Relaxed structures: Fm-3m CrN(100) on Fd-3m CoCr2O4(100)

2 cells of CrN(100) on 1 of CoCr2O4(100), with [01-1] along [011]; the film is strained by +1.8% and −1.7% in the plane and −0.1% along its normal. The learned potential PET-MAD placed the film on the substrate, for up to three pairs of terminations. DFT then relaxed up to 6 Å on each side of the interface, with the rest of the substrate held and the rest of the film rigid, and the same atoms of each slab alone.

The interface (9 Co, 62 Cr, 44 N and 36 O atoms), relaxed in r2SCAN+rVV10:
151
Lattice="5.8707 0 0 0 5.8707 0 0 0 56" pbc="T T F"
O 1.274 0.943 7.216
O 4.358 5.596 7.193
Cr 2.889 0.494 7.559
Co 5.846 0.055 8.251
O 2.992 1.593 9.307
O 2.875 4.175 9.358
Cr 1.483 2.883 9.503
O 0.007 4.242 9.484
O 5.824 1.663 9.566
Cr 4.352 2.994 9.557
Co 2.94 5.802 10.49
Cr 5.854 1.473 11.544
O 1.328 2.924 11.466
O 4.535 2.963 11.491
Cr 0.02 4.411 11.525
O 1.333 0.003 11.622
O 4.54 5.866 11.626
Co 2.923 2.937 12.601
O 0 1.339 13.527
O 0 4.532 13.527
Cr 1.468 0 13.618
Cr 4.403 0 13.618
O 2.935 1.339 13.709
O 2.935 4.532 13.709
Co 0 2.935 14.656
O 1.596 0 15.603
O 4.275 0 15.603
Cr 2.935 1.468 15.694
Cr 2.935 4.403 15.694
O 1.596 2.935 15.784
O 4.275 2.935 15.784
Co 0 0 16.731
O 2.935 1.596 17.678
O 2.935 4.275 17.678
Cr 1.468 2.935 17.769
Cr 4.403 2.935 17.769
O 0 1.596 17.86
O 0 4.275 17.86
Co 2.935 0 18.807
Cr 0 1.468 19.845
O 1.339 2.935 19.754
O 4.532 2.935 19.754
Cr 0 4.403 19.845
O 1.339 0 19.936
O 4.532 0 19.936
Co 2.936 2.935 20.884
O 0.01 1.337 21.819
O 0.01 4.534 21.819
Cr 1.473 0 21.914
Cr 4.418 0 21.925
O 2.947 1.328 21.995
O 2.947 4.543 21.995
Co 0.071 2.935 22.99
O 1.637 0 23.892
O 4.261 0 23.88
Cr 2.939 1.506 23.949
Cr 2.939 4.365 23.949
O 1.692 2.936 23.98
O 4.295 2.935 24.077
Co 0.029 0 24.959
Cr 4.715 2.936 25.995
O 5.741 1.468 26.086
O 5.742 4.403 26.086
Cr 0.134 1.433 27.994
N 4.533 2.935 28.009
Cr 0.134 4.438 27.994
N 1.623 0 28.062
N 4.522 0 28.135
Cr 3.004 1.446 28.099
N 1.62 2.935 28.074
Cr 3.004 4.425 28.099
Cr 1.694 0 30.108
Cr 4.641 0 30.101
N 0.245 1.464 30.106
N 3.191 1.476 30.071
Cr 1.686 2.935 30.092
Cr 4.648 2.935 30.081
N 0.245 4.406 30.106
N 3.191 4.395 30.071
N 1.826 0 32.178
N 4.755 0 32.202
Cr 0.362 1.468 32.158
Cr 3.294 1.467 32.175
N 1.823 2.935 32.184
N 4.757 2.935 32.16
Cr 0.362 4.402 32.158
Cr 3.294 4.404 32.175
Cr 1.93 0 34.234
Cr 4.866 0 34.234
N 0.463 1.468 34.234
N 3.398 1.468 34.234
Cr 1.93 2.935 34.234
Cr 4.866 2.935 34.234
N 0.463 4.403 34.234
N 3.398 4.403 34.234
N 2.037 0 36.305
N 4.972 0 36.305
Cr 0.569 1.468 36.305
Cr 3.504 1.468 36.305
N 2.037 2.935 36.305
N 4.972 2.935 36.305
Cr 0.569 4.403 36.305
Cr 3.504 4.403 36.305
Cr 2.143 0 38.376
Cr 5.078 0 38.376
N 0.675 1.468 38.376
N 3.611 1.468 38.376
Cr 2.143 2.935 38.376
Cr 5.078 2.935 38.376
N 0.675 4.403 38.376
N 3.611 4.403 38.376
N 2.249 0 40.446
N 5.185 0 40.446
Cr 0.782 1.468 40.446
Cr 3.717 1.468 40.446
N 2.249 2.935 40.446
N 5.185 2.935 40.446
Cr 0.782 4.403 40.446
Cr 3.717 4.403 40.446
Cr 2.356 0 42.517
Cr 5.291 0 42.517
N 0.888 1.468 42.517
N 3.823 1.468 42.517
Cr 2.356 2.935 42.517
Cr 5.291 2.935 42.517
N 0.888 4.403 42.517
N 3.823 4.403 42.517
N 2.462 0 44.587
N 5.397 0 44.587
Cr 0.994 1.468 44.587
Cr 3.93 1.468 44.587
N 2.462 2.935 44.587
N 5.397 2.935 44.587
Cr 0.994 4.403 44.587
Cr 3.93 4.403 44.587
Cr 2.568 0 46.658
Cr 5.504 0 46.658
N 1.1 1.468 46.658
N 4.036 1.468 46.658
Cr 2.568 2.935 46.658
Cr 5.504 2.935 46.658
N 1.1 4.403 46.658
N 4.036 4.403 46.658
N 2.675 0 48.729
N 5.61 0 48.729
Cr 1.207 1.468 48.729
Cr 4.142 1.468 48.729
N 2.675 2.935 48.729
N 5.61 2.935 48.729
Cr 1.207 4.403 48.729
Cr 4.142 4.403 48.729

The strained slab of Fm-3m CrN(100) alone (44 Cr and 44 N atoms), relaxed in r2SCAN+rVV10:
88
Lattice="5.8707 0 0 0 5.8707 0 0 0 34.56" pbc="T T F"
Cr 0.28 1.467 7.01
Cr 3.216 1.467 7.01
N 1.776 2.935 6.956
N 4.711 2.935 6.956
Cr 0.28 4.402 7.01
Cr 3.216 4.402 7.01
N 1.776 5.87 6.956
N 4.711 5.87 6.956
N 0.429 1.467 8.983
N 3.365 1.467 8.983
Cr 1.865 2.935 9.005
Cr 4.8 2.935 9.005
N 0.429 4.402 8.983
N 3.365 4.402 8.983
Cr 1.865 5.87 9.005
Cr 4.8 5.87 9.005
N 1.984 -0.001 11.084
N 4.919 -0.001 11.084
Cr 0.513 1.467 11.082
Cr 3.449 1.467 11.082
N 1.984 2.935 11.084
N 4.919 2.935 11.084
Cr 0.513 4.403 11.082
Cr 3.449 4.403 11.082
Cr 2.086 0 13.139
Cr 5.022 0 13.139
N 0.619 1.467 13.139
N 3.554 1.467 13.139
Cr 2.086 2.935 13.139
Cr 5.022 2.935 13.139
N 0.619 4.403 13.139
N 3.554 4.403 13.139
N 2.193 0 15.209
N 5.128 0 15.209
Cr 0.725 1.467 15.209
Cr 3.66 1.467 15.209
N 2.193 2.935 15.209
N 5.128 2.935 15.209
Cr 0.725 4.403 15.209
Cr 3.66 4.403 15.209
Cr 2.299 0 17.28
Cr 5.234 0 17.28
N 0.831 1.467 17.28
N 3.767 1.467 17.28
Cr 2.299 2.935 17.28
Cr 5.234 2.935 17.28
N 0.831 4.403 17.28
N 3.767 4.403 17.28
N 2.405 0 19.351
N 5.341 0 19.351
Cr 0.938 1.467 19.351
Cr 3.873 1.467 19.351
N 2.405 2.935 19.351
N 5.341 2.935 19.351
Cr 0.938 4.403 19.351
Cr 3.873 4.403 19.351
Cr 2.512 0 21.421
Cr 5.447 0 21.421
N 1.044 1.467 21.421
N 3.979 1.467 21.421
Cr 2.512 2.935 21.421
Cr 5.447 2.935 21.421
N 1.044 4.403 21.421
N 3.979 4.403 21.421
N 2.618 0 23.492
N 5.553 0 23.492
Cr 1.15 1.467 23.492
Cr 4.086 1.467 23.492
N 2.618 2.935 23.492
N 5.553 2.935 23.492
Cr 1.15 4.403 23.492
Cr 4.086 4.403 23.492
Cr 2.724 0 25.562
Cr 5.66 0 25.562
N 1.256 1.467 25.562
N 4.192 1.467 25.562
Cr 2.724 2.935 25.562
Cr 5.66 2.935 25.562
N 1.256 4.403 25.562
N 4.192 4.403 25.562
N 2.83 0 27.633
N 5.766 0 27.633
Cr 1.363 1.467 27.633
Cr 4.298 1.467 27.633
N 2.83 2.935 27.633
N 5.766 2.935 27.633
Cr 1.363 4.403 27.633
Cr 4.298 4.403 27.633

The interface (9 Co, 62 Cr, 44 N and 36 O atoms), relaxed in r2SCAN+rVV10:
151
Lattice="5.8707 0 0 0 5.8707 0 0 0 56" pbc="T T F"
O 4.264 0.396 7.103
O 1.461 2.316 7.49
Cr 2.861 1.28 7.573
Co 5.339 0.039 8.573
Cr 1.395 2.934 9.294
O 2.88 4.177 9.425
O 2.974 1.539 9.507
O 5.774 4.269 9.517
O 5.75 1.637 9.654
Cr 4.267 2.959 9.743
Co 2.92 5.746 10.582
O 1.301 2.946 11.462
Cr 0.012 1.48 11.617
O 4.528 2.964 11.621
Cr 0.025 4.402 11.619
O 1.327 5.868 11.705
O 4.547 5.855 11.704
Co 2.854 2.935 12.657
O 0 1.339 13.604
O 0 4.532 13.604
Cr 1.468 0 13.695
Cr 4.403 0 13.695
O 2.935 1.339 13.786
O 2.935 4.532 13.786
Co 0 2.935 14.733
O 1.596 0 15.68
O 4.275 0 15.68
Cr 2.935 1.468 15.771
Cr 2.935 4.403 15.771
O 1.596 2.935 15.861
O 4.275 2.935 15.861
Co 0 0 16.808
O 2.935 1.596 17.755
Cr 1.468 2.935 17.846
Cr 4.403 2.935 17.846
O 2.935 4.275 17.755
O 0 1.596 17.937
O 0 4.275 17.937
Co 2.935 0 18.884
O 1.339 2.935 19.831
O 4.532 2.935 19.831
Cr 0 1.468 19.922
Cr 0 4.403 19.922
O 1.339 0 20.013
O 4.532 0 20.013
Co 2.936 2.908 20.963
O 0.001 1.328 21.894
O 0.002 4.535 21.893
Cr 1.461 0.004 21.99
Cr 4.404 0.004 21.991
O 2.929 1.316 22.092
O 2.937 4.538 22.069
Co 0.066 2.926 23.037
O 4.251 5.84 23.945
O 1.682 2.913 24.029
Cr 2.91 4.328 23.971
O 1.604 5.849 23.995
Cr 2.92 1.458 24.109
O 4.285 2.919 24.069
Co 5.838 5.816 25.032
O 3.303 1.537 25.98
Cr 4.808 2.664 25.953
O 5.775 4.23 25.995
Cr 3.043 1.307 27.85
N 4.543 2.782 27.949
Cr 0.14 4.258 27.919
Cr 0.194 1.267 28.004
N 1.612 2.781 28.016
Cr 3.027 4.271 28.042
N 1.598 5.722 27.952
N 4.516 5.722 28.032
N 0.238 1.322 30.001
N 3.156 1.322 30.007
Cr 1.682 2.783 30.018
Cr 4.633 2.781 30.013
N 0.229 4.257 30.031
N 3.172 4.253 30
Cr 1.677 5.737 30.017
Cr 4.617 5.726 30.015
Cr 0.331 1.324 32.105
Cr 3.272 1.321 32.072
N 1.798 2.788 32.11
N 4.733 2.79 32.086
Cr 0.337 4.258 32.072
Cr 3.269 4.259 32.098
N 1.8 5.727 32.09
N 4.732 5.725 32.115
N 0.436 1.323 34.154
N 3.371 1.323 34.154
Cr 1.903 2.79 34.154
Cr 4.839 2.79 34.154
N 0.436 4.258 34.154
N 3.371 4.258 34.154
Cr 1.903 5.726 34.154
Cr 4.839 5.726 34.154
Cr 0.542 1.323 36.225
Cr 3.477 1.323 36.225
N 2.01 2.79 36.225
N 4.945 2.79 36.225
Cr 0.542 4.258 36.225
Cr 3.477 4.258 36.225
N 2.01 5.726 36.225
N 4.945 5.726 36.225
N 0.648 1.323 38.295
N 3.583 1.323 38.295
Cr 2.116 2.79 38.295
Cr 5.051 2.79 38.295
N 0.648 4.258 38.295
N 3.583 4.258 38.295
Cr 2.116 5.726 38.295
Cr 5.051 5.726 38.295
Cr 0.754 1.323 40.366
Cr 3.69 1.323 40.366
N 2.222 2.79 40.366
N 5.157 2.79 40.366
Cr 0.754 4.258 40.366
Cr 3.69 4.258 40.366
N 2.222 5.726 40.366
N 5.157 5.726 40.366
N 0.861 1.323 42.437
N 3.796 1.323 42.437
Cr 2.328 2.79 42.437
Cr 5.264 2.79 42.437
N 0.861 4.258 42.437
N 3.796 4.258 42.437
Cr 2.328 5.726 42.437
Cr 5.264 5.726 42.437
Cr 0.967 1.323 44.507
Cr 3.902 1.323 44.507
N 2.435 2.79 44.507
N 5.37 2.79 44.507
Cr 0.967 4.258 44.507
Cr 3.902 4.258 44.507
N 2.435 5.726 44.507
N 5.37 5.726 44.507
N 1.073 1.323 46.578
N 4.009 1.323 46.578
Cr 2.541 2.79 46.578
Cr 5.476 2.79 46.578
N 1.073 4.258 46.578
N 4.009 4.258 46.578
Cr 2.541 5.726 46.578
Cr 5.476 5.726 46.578
Cr 1.18 1.323 48.649
Cr 4.115 1.323 48.649
N 2.647 2.79 48.649
N 5.583 2.79 48.649
Cr 1.18 4.258 48.649
Cr 4.115 4.258 48.649
N 2.647 5.726 48.649
N 5.583 5.726 48.649
